Relaxed structures: P-1 CaGe2O5(100) on I-42d SiO2(110)

2 cells of CaGe2O5(100) on 3 of SiO2(110), with [001] along [1-10]; the film is strained by +4.6% and −1.2% in the plane and −1.1% along its normal. The learned potential PET-MAD placed the film on the substrate, for up to three pairs of terminations. DFT then relaxed up to 6 Å on each side of the interface, with the rest of the substrate held and the rest of the film rigid, and the same atoms of each slab alone.

The interface (16 Ca, 32 Ge, 146 O and 33 Si atoms), relaxed in r2SCAN+rVV10:
227
Lattice="4.7502 5.0174 0 -10.3247 5.0174 0 0 0 51.84" pbc="T T F"
O 0.726 2.079 6.583
O -4.573 7.096 6.583
O 0.452 7.096 6.583
Si -3.119 2.477 7.438
Si 1.906 2.477 7.438
Si -3.394 7.495 7.438
O -7.555 3.944 7.717
O -2.53 3.944 7.717
O 2.495 3.944 7.717
O -2.291 1.488 8.405
O -7.591 6.505 8.405
O -2.566 6.505 8.405
Si -7.795 4.988 8.928
Si -2.771 4.988 8.928
Si 2.254 4.988 8.928
O -9.3 4.742 9.46
O -4.275 4.742 9.46
O 0.75 4.742 9.46
O -6.785 4.736 10.155
O -1.76 4.736 10.155
O 3.265 4.736 10.155
Si -10.313 5.017 10.681
Si -5.288 5.017 10.681
Si -0.263 5.017 10.681
O 0.188 1.528 11.169
O -5.112 6.546 11.169
O -0.087 6.546 11.169
O -4.975 4.034 11.92
O 0.05 4.034 11.92
O -5.249 9.051 11.92
Si -5.162 2.509 12.411
Si -0.137 2.509 12.411
Si -5.437 7.526 12.411
O -1.65 2.238 12.902
O -6.95 7.255 12.902
O -1.925 7.255 12.902
O -4.162 2.238 13.648
O 0.863 2.238 13.648
O -4.437 7.255 13.648
Si -2.65 2.509 14.139
Si 2.375 2.509 14.139
Si -2.925 7.526 14.139
O -7.487 4.034 14.629
O -2.462 4.034 14.629
O 2.563 4.034 14.629
O -2.325 1.525 15.375
O -7.625 6.543 15.375
O -2.6 6.543 15.375
Si -7.812 5.017 15.866
Si -2.787 5.017 15.866
Si 2.238 5.017 15.866
O -9.325 4.747 16.357
O -4.3 4.747 16.357
O 0.725 4.747 16.357
O -6.812 4.747 17.102
O -1.787 4.747 17.102
O 3.238 4.747 17.102
Si 0 0 17.593
Si -5.3 5.017 17.593
Si -0.275 5.017 17.593
O 0.188 1.525 18.084
O -5.112 6.543 18.084
O -0.087 6.543 18.084
O -4.975 4.034 18.83
O 0.05 4.034 18.83
O -5.249 9.051 18.83
Si -5.162 2.509 19.32
Si -0.137 2.509 19.32
Si -5.437 7.526 19.32
O -6.968 7.166 19.688
O -1.673 2.367 19.755
O -1.887 7.33 20.009
O -4.119 2.182 20.52
O 0.876 2.225 20.561
O -4.476 7.229 20.552
Si -2.638 2.555 21.027
Si -7.896 7.487 20.961
Si -3.019 7.519 21.165
O 2.739 4.02 21.308
O -2.658 4.043 21.639
O -7.789 4.014 21.739
O -2.036 1.573 22.171
O -7.444 6.554 22.207
O -2.93 6.496 22.406
Si 2.449 5.033 22.522
O 0.847 4.974 22.749
Si -2.809 4.986 22.947
Si -7.769 5.132 22.901
O -0.451 7.349 23.398
O -9.139 5.413 23.728
O 3.388 4.628 23.764
O -1.455 4.917 23.829
Si -0.107 5.798 23.759
O -4.006 4.524 23.92
O -6.627 4.643 23.98
Si -5.321 3.667 24.351
Si -5.575 9.743 24.64
O -4.835 8.315 24.949
O 0.737 5.85 25.143
O -5.564 3.316 25.892
O -0.378 0.531 25.982
Ca -2.168 2.314 26.339
Ca -7.383 4.84 26.367
O -3.939 6.074 26.538
Ge -4.986 7.437 26.484
O 1.165 3.497 26.634
O -1.46 4.605 26.566
Ge 0.25 4.949 26.611
O -6.692 7.074 26.563
O -3.522 3.682 27.59
O -4.479 8.72 27.592
O -8.704 6.155 27.667
O 0.709 6.264 27.676
Ge 2.403 2.778 27.849
Ge -2.739 5.331 27.795
Ge 0.038 0.281 27.909
Ge -5.097 2.855 27.931
O 3.194 4.415 28.137
O -1.928 6.965 28.077
O -1.046 1.849 28.264
O -6.195 4.379 28.284
O -1.552 4.577 29.229
O -6.705 7.088 29.25
O -3.99 5.861 29.317
Ge -0.589 3.115 29.427
O 1.153 3.329 29.364
Ge -5.732 5.64 29.442
Ca 1.904 5.697 29.609
Ca -3.283 8.208 29.572
O -4.566 2.731 29.774
O -9.738 5.185 29.758
O -1.305 2.461 30.918
O -6.45 4.978 30.926
Ca -2.939 4.464 31.114
Ca -8.102 6.973 31.114
O 2.897 4.369 31.31
O -2.265 6.878 31.31
Ge -0.516 7.091 31.252
Ge -5.679 9.6 31.252
O 0.417 5.619 31.48
O -4.746 8.127 31.48
O 0.368 0.792 32.424
O -4.795 3.3 32.424
O 0.855 3.252 32.439
O -4.307 5.761 32.439
Ge -0.725 2.349 32.775
Ge -5.887 4.858 32.775
Ge 1.65 4.858 32.775
Ge -3.513 7.367 32.775
O -2.306 1.446 33.109
O -1.818 3.906 33.124
O -7.468 3.955 33.109
O -6.98 6.415 33.124
O 2.884 4.097 34.069
O -2.279 6.606 34.069
O 0.402 5.346 34.24
O -4.761 7.855 34.24
Ge -1.346 5.133 34.298
Ge -6.509 7.642 34.298
Ca -3.673 2.745 34.436
Ca -8.836 5.254 34.436
O -0.133 2.244 34.622
O -5.295 4.753 34.622
O -2.065 4.545 35.807
O -7.227 7.054 35.807
Ca 1.474 4.049 35.993
Ca -3.688 6.558 35.993
Ge -0.853 1.659 36.131
Ge -6.015 4.168 36.131
O -2.602 1.445 36.189
O -7.764 3.954 36.189
O 0.08 0.186 36.359
O -5.083 2.695 36.359
O -0.381 2.886 37.303
O 0.106 5.346 37.318
O -5.543 5.394 37.303
O -5.056 7.854 37.318
Ge -3.85 1.934 37.654
Ge -9.012 4.443 37.654
Ge -1.474 4.443 37.654
Ge -6.636 6.952 37.654
O -3.055 3.54 37.988
O 2.596 3.492 38.004
O -8.217 6.049 37.988
O -2.567 6 38.004
O 2.135 6.191 38.948
O -3.028 8.7 38.948
O -0.347 7.44 39.119
O -5.51 9.949 39.119
Ge 3.067 4.718 39.177
Ge -2.095 7.227 39.177
Ca 0.74 2.33 39.315
Ca -4.422 4.839 39.315
O -0.882 4.338 39.501
O -6.044 6.847 39.501
O 2.337 4.055 40.618
O -2.825 6.563 40.618
Ca 0.716 6.256 40.891
Ca -4.446 8.765 40.891
O -3.29 3.534 41.125
Ge -1.542 3.73 41.067
O -8.452 6.042 41.125
Ge -6.704 6.239 41.067
O -0.459 2.352 41.322
O -5.622 4.861 41.322
O -1.085 5.054 42.174
O -6.247 7.563 42.174
Ge 2.932 4.114 42.325
Ge -2.231 6.623 42.325
O 4.567 4.894 42.486
O -0.595 7.403 42.486
O 2.04 5.711 42.634
O -3.122 8.22 42.634
Ge 0.648 1.549 42.8
Ge -4.514 4.058 42.8
O 1.567 3.203 43.057
O -3.595 5.711 43.057
O -3.189 3.317 43.845
O -8.351 5.825 43.845
O -0.642 2.198 44.042
O -5.804 4.706 44.042
Ge -2.4 1.758 44.084
Ge -7.562 4.267 44.084
Ca 0.149 4.511 44.179
Ca -5.013 7.02 44.179
O 1.621 5.775 45.257
O -3.541 8.283 45.257

The strained slab of P-1 CaGe2O5(100) alone (16 Ca, 32 Ge and 80 O atoms), relaxed in r2SCAN+rVV10:
128
Lattice="4.7502 5.0174 0 -10.3247 5.0174 0 0 0 33.6" pbc="T T F"
O 0.919 6.067 6.765
O -4.243 8.575 6.765
Ca -2.334 2.324 7.799
Ca -7.497 4.832 7.799
Ge 0.203 5.063 7.938
Ge -4.959 7.572 7.939
O -1.56 4.639 7.969
O -6.722 7.148 7.97
O 0.99 3.505 8.178
O -4.172 6.013 8.178
O -3.749 3.608 8.963
O -8.911 6.117 8.964
Ge 2.319 2.767 9.216
Ge -2.843 5.276 9.216
O 0.505 6.117 9.396
O -4.658 8.626 9.396
O 3.148 4.441 9.521
O -2.015 6.95 9.521
Ge 0.036 0.196 9.682
Ge -5.126 2.705 9.682
O -1.105 1.776 9.818
O -6.268 4.285 9.818
O -1.741 4.473 10.685
O -6.904 6.982 10.684
Ge -0.647 3.101 10.923
O 1.103 3.291 10.882
Ge -5.81 5.61 10.923
O -4.06 5.8 10.882
Ca 1.857 5.592 11.124
Ca -3.305 8.1 11.124
O -4.553 2.763 11.399
O -9.715 5.272 11.399
O -1.305 2.5 12.482
O -6.468 5.009 12.483
Ca -2.95 4.471 12.699
Ca -8.113 6.98 12.699
Ge -0.527 7.098 12.837
Ge -5.689 9.607 12.837
O 2.886 4.376 12.896
O -2.276 6.885 12.896
O 0.406 5.626 13.066
O -4.757 8.135 13.066
O 0.357 0.799 14.01
O -4.805 3.308 14.01
O 0.844 3.259 14.024
O -4.318 5.768 14.024
Ge -0.736 2.356 14.361
Ge -5.898 4.865 14.361
Ge 1.639 4.865 14.36
Ge -3.524 7.374 14.36
O -2.317 1.453 14.694
O -1.829 3.914 14.71
O -7.479 3.962 14.694
O -6.991 6.422 14.71
O 2.873 4.104 15.654
O -2.29 6.613 15.654
O 0.391 5.353 15.826
O -4.772 7.862 15.826
Ge -1.357 5.14 15.883
Ge -6.52 7.649 15.883
Ca -3.684 2.752 16.021
Ca -8.847 5.261 16.021
O -0.144 2.252 16.207
O -5.306 4.76 16.207
O -2.076 4.553 17.393
O -7.238 7.061 17.393
Ca 1.463 4.056 17.578
Ca -3.699 6.565 17.578
Ge -0.864 1.666 17.716
Ge -6.026 4.175 17.716
O -2.613 1.453 17.775
O -7.775 3.961 17.775
O 0.069 0.194 17.945
O -5.093 2.703 17.945
O -0.392 2.893 18.889
O -5.554 5.402 18.889
O 0.095 5.353 18.904
O -5.067 7.862 18.904
Ge -3.861 1.942 19.239
Ge -9.023 4.45 19.239
Ge -1.485 4.45 19.24
Ge -6.647 6.959 19.24
O -3.066 3.547 19.573
O 2.585 3.499 19.589
O -2.578 6.008 19.589
O -8.228 6.056 19.573
O 2.124 6.198 20.533
O -3.038 8.707 20.533
O -0.358 7.447 20.705
O -5.52 9.956 20.705
Ge 3.056 4.725 20.762
Ge -2.106 7.234 20.762
Ca 0.729 2.338 20.901
Ca -4.433 4.846 20.901
O -0.893 4.346 21.086
O -6.055 6.854 21.086
O 2.326 4.062 22.203
O -2.836 6.571 22.203
Ca 0.705 6.263 22.477
Ca -4.457 8.772 22.477
O -3.301 3.541 22.711
Ge -1.552 3.737 22.653
O -8.463 6.05 22.711
Ge -6.715 6.246 22.653
O -0.47 2.359 22.908
O -5.633 4.868 22.908
O -1.096 5.061 23.759
O -6.258 7.57 23.759
Ge 2.921 4.121 23.911
Ge -2.241 6.63 23.911
O 4.556 4.901 24.072
O -0.606 7.41 24.072
O 2.029 5.719 24.22
O -3.133 8.227 24.22
Ge 0.637 1.556 24.385
Ge -4.525 4.065 24.385
O 1.556 3.21 24.642
O -3.606 5.719 24.642
O -3.199 3.324 25.43
O -8.362 5.832 25.43
O -0.653 2.205 25.628
O -5.815 4.714 25.628
Ge -2.41 1.766 25.67
Ge -7.573 4.275 25.67
Ca 0.138 4.518 25.764
Ca -5.024 7.027 25.764
O 1.61 5.782 26.842
O -3.552 8.291 26.842

The interface (16 Ca, 32 Ge, 146 O and 33 Si atoms), relaxed in r2SCAN+rVV10:
227
Lattice="4.7502 5.0174 0 -10.3247 5.0174 0 0 0 51.84" pbc="T T F"
O 0.726 2.079 6.635
O -4.573 7.096 6.635
O 0.452 7.096 6.635
Si -3.119 2.477 7.49
Si 1.906 2.477 7.49
Si -3.394 7.495 7.49
O -7.555 3.944 7.769
O -2.53 3.944 7.769
O 2.495 3.944 7.769
O -2.291 1.488 8.457
O -7.591 6.505 8.457
O -2.566 6.505 8.457
Si -7.795 4.988 8.979
Si -2.771 4.988 8.979
Si 2.254 4.988 8.979
O -9.3 4.742 9.511
O -4.275 4.742 9.511
O 0.75 4.742 9.511
O -6.785 4.736 10.207
O -1.76 4.736 10.207
O 3.265 4.736 10.207
Si -10.313 5.017 10.733
Si -5.288 5.017 10.733
Si -0.263 5.017 10.733
O 0.188 1.528 11.221
O -5.112 6.546 11.221
O -0.087 6.546 11.221
O -4.975 4.034 11.972
O 0.05 4.034 11.972
O -5.249 9.051 11.972
Si -5.162 2.509 12.463
Si -0.137 2.509 12.463
Si -5.437 7.526 12.463
O -1.65 2.238 12.954
O -6.95 7.255 12.954
O -1.925 7.255 12.954
O -4.162 2.238 13.699
O 0.863 2.238 13.699
O -4.437 7.255 13.699
Si -2.65 2.509 14.19
Si 2.375 2.509 14.19
Si -2.925 7.526 14.19
O -7.487 4.034 14.681
O -2.462 4.034 14.681
O 2.563 4.034 14.681
O -2.325 1.525 15.427
O -7.625 6.543 15.427
O -2.6 6.543 15.427
Si -7.812 5.017 15.918
Si -2.787 5.017 15.918
Si 2.238 5.017 15.918
O -9.325 4.747 16.409
O -4.3 4.747 16.409
O 0.725 4.747 16.409
O -6.812 4.747 17.154
O -1.787 4.747 17.154
O 3.238 4.747 17.154
Si 0 0 17.645
Si -5.3 5.017 17.645
Si -0.275 5.017 17.645
O 0.188 1.525 18.136
O -5.112 6.543 18.136
O -0.087 6.543 18.136
O -4.975 4.034 18.881
O 0.05 4.034 18.881
O -5.249 9.051 18.881
Si -5.162 2.509 19.372
Si -0.137 2.509 19.372
Si -5.437 7.526 19.372
O -1.66 2.216 19.775
O -6.958 7.213 19.817
O -1.899 7.28 19.992
O -4.149 2.248 20.58
O 0.878 2.285 20.622
O -4.449 7.227 20.61
Si -2.637 2.535 21.012
Si -7.907 7.498 21.086
Si -2.962 7.432 21.213
O -2.383 4.038 21.507
O 2.79 3.969 21.608
O -7.634 3.916 21.822
O -2.316 1.522 22.205
O -7.57 6.489 22.303
O -2.744 6.397 22.436
Si 2.269 5.03 22.706
Si -2.757 4.832 22.882
O 0.731 4.716 23.002
Si -7.737 5.037 22.963
O -4.2 4.249 23.364
O -9.19 4.997 23.743
O -0.126 2.358 23.78
O -1.645 4.522 24.019
O 3.235 5.074 24.039
Si -0.112 3.961 24.203
O -6.682 4.752 24.157
Si -0.123 0.86 24.336
Si -5.098 4.671 24.695
O -4.453 5.932 25.351
O 0.646 4.248 25.542
O -5.115 3.34 25.719
O 0.091 0.873 25.94
Ca -8.32 4.203 26.034
Ca 1.485 6.544 25.971
O -2.079 3.138 27.086
O -7.244 5.783 27.072
Ca 1.537 2.785 27.213
Ca -3.434 5.263 27.256
O -2.729 7.556 27.315
Ge -5.772 2.846 27.377
O 2.404 5.029 27.445
Ge 4.108 5.286 27.535
O -0.096 6.409 27.569
O -5.259 8.863 27.576
O -5.378 4.11 28.488
O -0.209 1.567 28.579
O 0.194 4.032 28.59
O -4.916 6.525 28.591
Ge -1.453 3.107 28.792
Ge -6.594 5.659 28.756
Ge 0.956 5.601 29.012
Ge -4.203 8.108 29.018
O -7.646 7.2 29.238
O -2.958 2.138 29.346
O -8.114 4.656 29.287
O -2.481 4.659 29.271
O 2.192 4.819 30.241
O -2.949 7.337 30.226
Ge 3.135 3.358 30.449
O -0.292 6.13 30.378
O -5.453 8.645 30.375
Ge -2.022 5.862 30.453
Ca 0.88 1.037 30.613
Ca -4.327 3.535 30.582
O -5.997 5.497 30.744
O -0.822 2.99 30.755
O 2.411 2.737 31.929
O -2.752 5.245 31.929
Ca 0.787 4.749 32.115
Ca -4.375 7.258 32.115
O -3.289 2.145 32.311
Ge -1.54 2.359 32.253
O -8.451 4.654 32.311
Ge -6.702 4.868 32.253
O -0.607 0.886 32.481
O -5.769 3.395 32.481
O -1.068 3.586 33.425
O -0.581 6.046 33.44
O -6.23 6.094 33.425
O -5.743 8.555 33.44
Ge -4.536 2.634 33.776
Ge -9.699 5.143 33.776
Ge -2.161 5.143 33.776
Ge -7.323 7.652 33.776
O 1.421 1.731 34.11
O -3.742 4.24 34.11
O 1.909 4.192 34.126
O -3.253 6.7 34.126
O -3.302 1.874 35.07
O -8.464 4.383 35.07
O -0.622 0.614 35.241
O -5.784 3.123 35.241
Ge 2.38 5.418 35.299
Ge -2.782 7.927 35.299
Ca 0.053 3.03 35.437
Ca -5.109 5.539 35.437
O -1.569 5.039 35.623
O -6.731 7.547 35.623
O 1.662 4.831 36.808
O -3.5 7.339 36.808
Ca 0.038 6.843 36.994
Ca -5.124 9.352 36.994
Ge -2.289 4.453 37.132
Ge -7.451 6.962 37.132
O 1.125 1.73 37.19
O -4.037 4.239 37.19
O -1.356 2.98 37.361
O -6.518 5.489 37.361
O -0.917 0.614 38.319
O -6.08 3.122 38.319
O -1.817 5.68 38.304
O -6.979 8.188 38.304
Ge -0.123 2.22 38.655
Ge -5.285 4.728 38.655
Ge 2.253 4.728 38.656
Ge -2.909 7.237 38.656
O 0.672 3.825 38.989
O -4.491 6.334 38.989
O 1.16 6.286 39.005
O -4.002 8.794 39.005
O 1.111 1.459 39.949
O -4.051 3.968 39.949
Ge -3.098 2.514 40.129
O -1.355 2.733 40.138
Ge -8.261 5.023 40.129
O -6.517 5.242 40.138
Ca -0.734 5.104 40.376
Ca -5.896 7.612 40.376
O 2.875 4.514 40.453
O -2.287 7.022 40.453
O -3.763 1.934 41.651
O -8.925 4.443 41.651
Ca -0.13 1.504 42.024
Ca -5.292 4.013 42.024
Ge 2.114 4.223 42
Ge -3.048 6.732 42
O 0.379 3.994 42.159
O -4.784 6.503 42.159
O -2.401 5.192 42.546
O -7.563 7.701 42.546
O 2.816 5.452 42.995
O -2.346 7.96 42.995
Ge -3.048 1.87 43.39
O -1.42 2.779 43.425
Ge -8.211 4.379 43.39
O -6.582 5.287 43.425
O -3.963 3.374 43.899
O -9.125 5.883 43.899
Ge -0.245 4.234 44.036
Ge -5.408 6.743 44.036
O 0.39 5.914 44.07
O -4.773 8.423 44.07
Ge -2.982 4.767 44.263
Ge -8.144 7.276 44.263
O 1.059 3.412 44.885
O -4.104 5.92 44.885
O -1.549 4.672 45.2
O -6.711 7.181 45.2

The strained slab of P-1 CaGe2O5(100) alone (16 Ca, 32 Ge and 80 O atoms), relaxed in r2SCAN+rVV10:
128
Lattice="4.7502 5.0174 0 -10.3247 5.0174 0 0 0 33.6" pbc="T T F"
O 0.326 0.92 7.243
O -4.685 3.485 7.199
Ca -3.063 1.917 7.375
Ca -8.322 4.39 7.481
O -2.628 7.434 8.135
O -1.822 3.367 8.314
O -7.027 5.894 8.289
O 2.412 4.985 8.375
Ca 1.625 2.599 8.514
Ge -5.698 2.795 8.452
Ca -3.441 5.14 8.467
Ge 4.136 5.291 8.57
O -0.111 6.268 8.749
O -5.402 8.736 8.832
O -0.32 1.466 9.844
O -5.51 3.957 9.784
O -4.831 6.421 9.844
O 0.321 3.932 9.872
Ge -1.363 3.088 10.039
Ge -6.527 5.57 9.99
Ge 0.923 5.586 10.17
Ge -4.32 8.078 10.243
O -8.194 4.629 10.251
O -2.989 2.153 10.355
O -2.47 4.641 10.498
O -7.639 7.124 10.503
O 2.232 4.863 11.419
O -2.957 7.371 11.423
Ge 3.103 3.363 11.642
Ge -2.038 5.884 11.647
O -0.291 6.11 11.572
O -5.467 8.595 11.624
Ca 0.858 0.99 11.78
Ca -4.324 3.491 11.752
O -6.03 5.452 11.927
O -0.838 2.975 11.957
O 2.411 2.735 13.133
O -2.751 5.243 13.133
Ca 0.788 4.747 13.318
Ca -4.375 7.256 13.318
O -3.288 2.143 13.515
Ge -1.539 2.357 13.456
O -8.45 4.652 13.515
Ge -6.701 4.866 13.456
O -0.606 0.885 13.685
O -5.769 3.393 13.685
O -1.067 3.584 14.629
O -0.58 6.044 14.644
O -6.229 6.093 14.629
O -5.742 8.553 14.644
Ge -4.536 2.632 14.979
Ge -9.698 5.141 14.979
Ge -2.16 5.141 14.98
Ge -7.322 7.65 14.98
O 1.421 1.729 15.313
O -3.741 4.238 15.313
O 1.909 4.19 15.329
O -3.253 6.698 15.329
O -3.302 1.872 16.273
O -8.464 4.381 16.273
O -0.621 0.612 16.445
O -5.784 3.121 16.445
Ge 2.381 5.416 16.503
Ge -2.781 7.925 16.503
Ca 0.054 3.029 16.641
Ca -5.109 5.537 16.641
O -1.568 5.037 16.826
O -6.73 7.545 16.826
O 1.662 4.829 18.012
O -3.5 7.337 18.012
Ca 0.039 6.841 18.198
Ca -5.123 9.35 18.198
Ge -2.288 4.451 18.335
Ge -7.45 6.96 18.335
O 1.125 1.729 18.394
O -4.037 4.237 18.394
O -1.355 2.978 18.564
O -6.518 5.487 18.564
O -0.917 0.612 19.523
O -6.079 3.12 19.523
O -1.816 5.678 19.508
O -6.978 8.186 19.508
Ge -0.122 2.218 19.859
Ge -5.285 4.726 19.859
Ge 2.253 4.726 19.859
Ge -2.909 7.235 19.859
O 0.672 3.823 20.193
O -4.49 6.332 20.193
O 1.161 6.284 20.208
O -4.002 8.792 20.208
O 1.112 1.457 21.152
O -4.05 3.966 21.152
Ge -3.098 2.512 21.333
O -1.354 2.731 21.342
Ge -8.26 5.021 21.333
O -6.517 5.24 21.342
Ca -0.733 5.102 21.58
Ca -5.895 7.611 21.58
O 2.876 4.512 21.657
O -2.287 7.02 21.657
O -3.762 1.932 22.854
O -8.924 4.441 22.854
Ca -0.129 1.502 23.228
Ca -5.291 4.011 23.228
Ge 2.115 4.221 23.203
Ge -3.048 6.73 23.203
O 0.379 3.992 23.363
O -4.783 6.501 23.363
O -2.4 5.19 23.75
O -7.562 7.699 23.75
O 2.817 5.45 24.199
O -2.346 7.959 24.199
Ge -3.048 1.868 24.594
O -1.419 2.777 24.628
Ge -8.21 4.377 24.594
O -6.582 5.285 24.628
O -3.962 3.372 25.103
O -9.124 5.881 25.103
Ge -0.245 4.232 25.24
Ge -5.407 6.741 25.24
O 0.39 5.912 25.274
O -4.772 8.421 25.274
Ge -2.981 4.765 25.466
Ge -8.144 7.274 25.466
O 1.059 3.41 26.089
O -4.103 5.918 26.089
O -1.548 4.67 26.404
O -6.711 7.179 26.404

The interface (16 Ca, 32 Ge, 146 O and 33 Si atoms), relaxed in r2SCAN+rVV10:
227
Lattice="4.7502 5.0174 0 -10.3247 5.0174 0 0 0 51.84" pbc="T T F"
O 0.726 2.079 6.634
O -4.573 7.096 6.634
O 0.452 7.096 6.634
Si -3.119 2.477 7.49
Si 1.906 2.477 7.49
Si -3.394 7.495 7.49
O -7.555 3.944 7.769
O -2.53 3.944 7.769
O 2.495 3.944 7.769
O -2.291 1.488 8.456
O -7.591 6.505 8.456
O -2.566 6.505 8.456
Si -7.795 4.988 8.979
Si -2.771 4.988 8.979
Si 2.254 4.988 8.979
O -9.3 4.742 9.511
O -4.275 4.742 9.511
O 0.75 4.742 9.511
O -6.785 4.736 10.207
O -1.76 4.736 10.207
O 3.265 4.736 10.207
Si -10.313 5.017 10.733
Si -5.288 5.017 10.733
Si -0.263 5.017 10.733
O 0.188 1.528 11.221
O -5.112 6.546 11.221
O -0.087 6.546 11.221
O -4.975 4.034 11.972
O 0.05 4.034 11.972
O -5.249 9.051 11.972
Si -5.162 2.509 12.463
Si -0.137 2.509 12.463
Si -5.437 7.526 12.463
O -1.65 2.238 12.954
O -6.95 7.255 12.954
O -1.925 7.255 12.954
O -4.162 2.238 13.699
O 0.863 2.238 13.699
O -4.437 7.255 13.699
Si -2.65 2.509 14.19
Si 2.375 2.509 14.19
Si -2.925 7.526 14.19
O -7.487 4.034 14.681
O -2.462 4.034 14.681
O 2.563 4.034 14.681
O -2.325 1.525 15.427
O -7.625 6.543 15.427
O -2.6 6.543 15.427
Si -7.812 5.017 15.917
Si -2.787 5.017 15.917
Si 2.238 5.017 15.917
O -9.325 4.747 16.408
O -4.3 4.747 16.408
O 0.725 4.747 16.408
O -6.812 4.747 17.154
O -1.787 4.747 17.154
O 3.238 4.747 17.154
Si 0 0 17.645
Si -5.3 5.017 17.645
Si -0.275 5.017 17.645
O 0.188 1.525 18.136
O -5.112 6.543 18.136
O -0.087 6.543 18.136
O -4.975 4.034 18.881
O 0.05 4.034 18.881
O -5.249 9.051 18.881
Si -5.162 2.509 19.372
Si -0.137 2.509 19.372
Si -5.437 7.526 19.372
O -1.922 7.127 19.754
O -1.65 2.311 19.928
O -6.933 7.317 19.946
O 0.839 2.107 20.566
O -4.157 2.305 20.642
O -4.4 7.282 20.59
Si -2.858 7.515 21.001
Si 2.294 2.466 21.12
Si -2.638 2.5 21.199
O -7.198 4.034 21.343
O 2.215 3.97 21.681
O -2.404 3.967 21.857
O -7.756 6.447 22.319
O -2.521 6.586 22.268
O -2.3 1.423 22.366
Si -7.689 4.87 22.639
Si 2.307 4.946 22.964
Si -2.602 5.133 22.958
O -4.349 9.177 22.97
O -4.065 4.952 23.616
O 3.548 4.416 23.84
O -6.658 4.782 23.871
O 1.047 4.89 23.967
O -1.502 5.117 24.131
Si -5.362 8.75 24.157
O -5.4 7.133 24.328
Si -5.338 5.52 24.427
Si -0.133 5.565 24.839
O 0.022 7.195 24.796
O -4.782 9.447 25.48
O -5.152 4.862 25.946
Ge -4.31 3.294 26.078
O -2.592 3.57 26.121
O -0.334 2.23 26.311
O -7.914 6.463 26.338
Ge 0.765 0.883 26.446
O -0.077 5.075 26.422
O -5.692 7.342 27.247
Ge -1.564 2.967 27.457
O -4.752 2.444 27.555
Ge -6.778 5.951 27.645
O -7.435 4.203 27.796
Ge 0.803 5.762 27.827
O -9.922 4.964 27.896
Ge -4.344 8.312 27.928
O -2.348 1.478 27.98
O 1.794 4.202 28.108
O -3.161 6.862 28.11
O -2.445 4.155 28.735
O -0.354 2.678 29.031
O -5.374 5.199 28.975
Ge -3.623 5.466 29.056
O -7.798 6.59 29.053
Ge 1.383 2.909 29.182
Ca -1.412 7.969 29.235
Ca 3.588 5.185 29.422
O 0.086 5.752 29.53
O -4.951 8.19 29.675
O 2.039 3.505 30.73
O -3.067 5.867 30.707
Ca -1.439 3.97 30.848
Ca -6.482 6.507 30.904
O -2.166 1.589 31.08
O -7.269 4.119 31.1
Ge 0.842 6.361 31.052
Ge -4.254 8.907 31.117
O -4.829 2.814 31.24
O -9.99 5.326 31.273
O -0.074 2.664 32.226
O 0.413 5.125 32.211
O -5.236 5.173 32.226
O -4.749 7.633 32.211
Ge -0.868 1.058 32.561
Ge -6.03 3.567 32.561
Ge 1.506 3.567 32.562
Ge -3.656 6.076 32.562
O -2.563 4.519 32.911
O 3.087 4.47 32.895
O -7.725 7.027 32.911
O -2.075 6.979 32.895
O -2.102 1.819 33.855
O -7.265 4.328 33.855
O 0.38 0.57 34.027
O -4.783 3.079 34.027
Ge -3.035 3.292 34.084
Ge -8.197 5.801 34.084
Ca -0.707 5.68 34.223
Ca -5.87 8.188 34.223
O 0.914 3.672 34.408
O -4.248 6.181 34.408
O -2.316 3.88 35.594
O -7.478 6.388 35.594
Ca -0.692 1.867 35.779
Ca -5.855 4.376 35.779
Ge 1.634 4.257 35.917
Ge -3.528 6.766 35.917
O 3.383 4.471 35.976
O -1.779 6.98 35.976
O 0.702 5.73 36.146
O -4.461 8.239 36.146
O 1.162 3.031 37.09
O -4.487 3.079 37.105
O -4 5.539 37.09
O -9.649 5.588 37.105
Ge -2.907 3.982 37.441
Ge -8.069 6.491 37.441
Ge -0.531 6.491 37.441
Ge -5.694 8.999 37.441
O -1.814 2.425 37.79
O -6.976 4.933 37.79
O -1.326 4.885 37.775
O -6.488 7.394 37.775
O 3.397 4.743 38.734
O -1.765 7.251 38.734
O 0.716 6.003 38.906
O -4.446 8.511 38.906
Ge -2.286 1.198 38.964
Ge -7.448 3.707 38.964
Ca 0.042 3.586 39.102
Ca -5.121 6.095 39.102
O -3.499 4.087 39.288
O -8.661 6.595 39.288
O -1.598 1.798 40.478
O -6.76 4.307 40.478
Ca -0.317 7.347 40.663
Ca -5.479 9.856 40.663
Ge -2.799 4.716 40.779
O -1.047 4.933 40.827
Ge -7.961 7.225 40.779
O -6.209 7.442 40.827
O 1.477 3.708 40.994
O -3.685 6.216 40.994
O -3.222 3.469 41.925
O -8.384 5.978 41.925
O 0.993 5.995 42.111
O -4.169 8.504 42.111
Ge 0.136 4.418 42.215
Ge -5.026 6.926 42.215
Ge -2.108 1.911 42.406
Ge -7.271 4.42 42.406
O -0.411 2.758 42.561
O -5.573 5.267 42.561
O 3.666 5.311 42.61
O -1.496 7.82 42.61
O -0.905 5.082 43.646
O -6.067 7.591 43.646
Ge 3.436 4.133 43.92
Ge -1.726 6.642 43.92
Ca 0.935 1.455 43.955
Ca -4.228 3.964 43.955
O -2.581 2.217 44.12
O -7.744 4.726 44.12
O 1.738 3.782 44.179
O -3.425 6.29 44.179
Ca 0.905 5.763 45.011
Ca -4.257 8.271 45.011
O 4.416 4.814 45.201
O -0.747 7.323 45.201
